Relaxed surfaces of Co8Pt16BP3 (P4/mmm)

Miller indices refer to the conventional cell with roughly a = 7.6 Å, c = 6.7 Å. A slab's termination, or an adsorbate's site, needn't be the most stable one. Unless it was free, the lattice is the bulk crystal's, which may come from another functional.

A (001) slab (2 B, 16 Co, 6 P and 32 Pt atoms, net moment 40 μB), relaxed in r2SCAN with the first 31 atoms held:
56
Lattice="7.6867 0 0 0 7.6867 0 0 0 27.5334" pbc="T T F"
P 0 3.843 5.911
P 3.843 3.843 6.04
B 0 0 6.824
Pt 0 1.957 7.312
Pt 1.907 3.843 7.303
Pt 5.78 3.843 7.303
Pt 0 5.73 7.312
Pt 1.98 0 7.361
Pt 5.706 0 7.361
Pt 3.843 1.896 7.351
Pt 3.843 5.79 7.351
Co 0 0 9.207
Co 3.843 0 9.213
Co 1.913 1.923 9.186
Co 5.774 1.923 9.186
Co 0 3.843 9.227
Co 3.843 3.843 9.18
Co 1.913 5.763 9.186
Co 5.774 5.763 9.186
Pt 3.843 1.917 11.027
Pt 1.917 3.843 11.027
Pt 5.77 3.843 11.027
Pt 3.843 5.77 11.027
Pt 1.886 0 11.096
Pt 5.801 0 11.096
Pt 0 1.886 11.096
Pt 0 5.801 11.096
B 0 0 12.517
P 3.843 0 12.517
P 0 3.843 12.517
P 3.843 3.843 12.517
Pt 0 1.876 13.92
Pt 0 5.811 13.92
Pt 1.896 0 13.953
Pt 5.791 0 13.953
Pt 3.843 1.915 14.011
Pt 1.915 3.843 13.982
Pt 5.771 3.843 13.982
Pt 3.843 5.772 14.011
Co 0 0 15.847
Co 1.894 1.902 15.849
Co 5.792 1.902 15.849
Co 1.894 5.785 15.849
Co 5.792 5.785 15.849
Co 3.843 0 15.891
Co 0 3.843 15.855
Co 3.843 3.843 15.863
Pt 0 1.937 17.595
Pt 1.907 3.843 17.573
Pt 5.779 3.843 17.573
Pt 0 5.75 17.595
Pt 1.861 0 17.705
Pt 5.826 0 17.705
Pt 3.843 1.979 17.691
Pt 3.843 5.708 17.691
P 3.843 0 18.897

A (001) slab with H2O added as an adsorbate (2 B, 16 Co, 2 H, 1 O, 6 P and 32 Pt atoms, net moment 40.6 μB), relaxed in r2SCAN with the first 29 atoms held:
59
Lattice="7.6867 0 0 0 7.6867 0 0 0 27.5334" pbc="T T F"
P 3.843 0 6.129
Pt 1.862 0 7.325
Pt 5.824 0 7.325
Pt 3.843 1.977 7.339
Pt 3.843 5.709 7.339
Pt 0 1.935 7.435
Pt 0 5.752 7.435
Pt 1.908 3.843 7.457
Pt 5.779 3.843 7.457
Co 3.843 0 9.147
Co 0 0 9.184
Co 1.898 1.896 9.18
Co 5.789 1.896 9.18
Co 0 3.843 9.168
Co 3.843 3.843 9.164
Co 1.898 5.791 9.18
Co 5.789 5.791 9.18
Pt 3.843 1.917 11.027
Pt 1.917 3.843 11.027
Pt 5.77 3.843 11.027
Pt 3.843 5.77 11.027
Pt 1.886 0 11.096
Pt 5.801 0 11.096
Pt 0 1.886 11.096
Pt 0 5.801 11.096
B 0 0 12.517
P 3.843 0 12.517
P 0 3.843 12.517
P 3.843 3.843 12.517
Pt 1.886 -0.001 13.95
Pt 5.803 0 13.945
Pt 0 1.888 13.965
Pt 3.844 1.917 14.002
Pt 1.925 3.842 14.013
Pt 5.764 3.842 14.017
Pt 0 5.798 13.967
Pt 3.845 5.769 13.999
Co 7.679 0.004 15.83
Co 0.002 3.837 15.805
Co 3.844 3.843 15.849
Co 1.921 5.775 15.848
Co 3.852 7.686 15.835
Co 1.916 1.911 15.851
Co 5.771 1.902 15.855
Co 5.766 5.783 15.852
Pt 1.938 0 17.66
Pt 5.751 0 17.684
Pt 0.002 1.912 17.739
Pt 3.844 1.885 17.678
Pt 1.905 3.843 17.707
Pt 5.784 3.842 17.705
Pt 0.001 5.772 17.714
Pt 3.844 5.801 17.676
B 7.686 7.684 18.58
P 3.845 3.844 18.977
P -0.001 3.849 19.069
O 0.078 7.612 20.215
H 0.251 6.673 20.417
H 0.861 0.439 20.476

A (001) slab with NH3 added as an adsorbate (2 B, 16 Co, 3 H, 1 N, 6 P and 32 Pt atoms, net moment 40.4 μB), relaxed in r2SCAN with the first 29 atoms held:
60
Lattice="7.6867 0 0 0 7.6867 0 0 0 27.5334" pbc="T T F"
P 3.843 0 6.129
Pt 1.862 0 7.325
Pt 5.824 0 7.325
Pt 3.843 1.977 7.339
Pt 3.843 5.709 7.339
Pt 0 1.935 7.435
Pt 0 5.752 7.435
Pt 1.908 3.843 7.457
Pt 5.779 3.843 7.457
Co 3.843 0 9.147
Co 0 0 9.184
Co 1.898 1.896 9.18
Co 5.789 1.896 9.18
Co 0 3.843 9.168
Co 3.843 3.843 9.164
Co 1.898 5.791 9.18
Co 5.789 5.791 9.18
Pt 3.843 1.917 11.027
Pt 1.917 3.843 11.027
Pt 5.77 3.843 11.027
Pt 3.843 5.77 11.027
Pt 1.886 0 11.096
Pt 5.801 0 11.096
Pt 0 1.886 11.096
Pt 0 5.801 11.096
B 0 0 12.517
P 3.843 0 12.517
P 0 3.843 12.517
P 3.843 3.843 12.517
Pt 1.883 0 13.945
Pt 5.804 0 13.945
Pt 0 1.889 13.963
Pt 3.844 1.913 14.002
Pt 1.926 3.843 14.013
Pt 5.761 3.843 14.014
Pt 0 5.798 13.963
Pt 3.844 5.773 14.002
Co 0 0 15.84
Co 3.843 0 15.821
Co 0.001 3.843 15.795
Co 1.913 1.91 15.853
Co 5.775 1.909 15.853
Co 3.844 3.843 15.854
Co 1.913 5.776 15.853
Co 5.775 5.777 15.853
Pt 1.934 0 17.686
Pt 5.755 0 17.689
Pt 0.001 1.912 17.722
Pt 3.844 1.874 17.685
Pt 1.907 3.843 17.706
Pt 5.781 3.843 17.704
Pt 0.001 5.775 17.722
Pt 3.844 5.813 17.685
B 7.685 0 18.625
P 3.845 3.843 18.975
P 0.001 3.843 19.061
N 0.004 0 20.241
H 0.966 0 20.575
H 7.22 0.833 20.589
H 7.22 6.853 20.589

A (001) slab (2 B, 16 Co, 6 P and 32 Pt atoms, net moment 40.2 μB), relaxed in r2SCAN with the first 29 atoms held:
56
Lattice="7.6867 0 0 0 7.6867 0 0 0 27.5334" pbc="T T F"
P 3.843 0 6.129
Pt 1.862 0 7.325
Pt 5.824 0 7.325
Pt 3.843 1.977 7.339
Pt 3.843 5.709 7.339
Pt 0 1.935 7.435
Pt 0 5.752 7.435
Pt 1.908 3.843 7.457
Pt 5.779 3.843 7.457
Co 3.843 0 9.147
Co 0 0 9.184
Co 1.898 1.896 9.18
Co 5.789 1.896 9.18
Co 0 3.843 9.168
Co 3.843 3.843 9.164
Co 1.898 5.791 9.18
Co 5.789 5.791 9.18
Pt 3.843 1.917 11.027
Pt 1.917 3.843 11.027
Pt 5.77 3.843 11.027
Pt 3.843 5.77 11.027
Pt 1.886 0 11.096
Pt 5.801 0 11.096
Pt 0 1.886 11.096
Pt 0 5.801 11.096
B 0 0 12.517
P 3.843 0 12.517
P 0 3.843 12.517
P 3.843 3.843 12.517
Pt 1.883 0 13.952
Pt 5.804 0 13.952
Pt 0 1.888 13.964
Pt 3.844 1.913 13.999
Pt 1.924 3.843 14.006
Pt 5.764 3.843 14.006
Pt 0 5.798 13.964
Pt 3.844 5.774 13.999
Co 0 0 15.839
Co 3.844 0 15.824
Co 0.001 3.843 15.81
Co 1.917 1.925 15.853
Co 5.769 1.925 15.853
Co 3.843 3.843 15.855
Co 1.917 5.762 15.853
Co 5.769 5.761 15.853
Pt 1.981 0 17.677
Pt 5.705 0 17.677
Pt 3.843 1.897 17.689
Pt 0 1.957 17.729
Pt 1.908 3.843 17.736
Pt 5.779 3.843 17.735
Pt 0 5.729 17.729
Pt 3.843 5.79 17.689
B 0 0 18.211
P 3.844 3.843 18.999
P 0 3.843 19.126
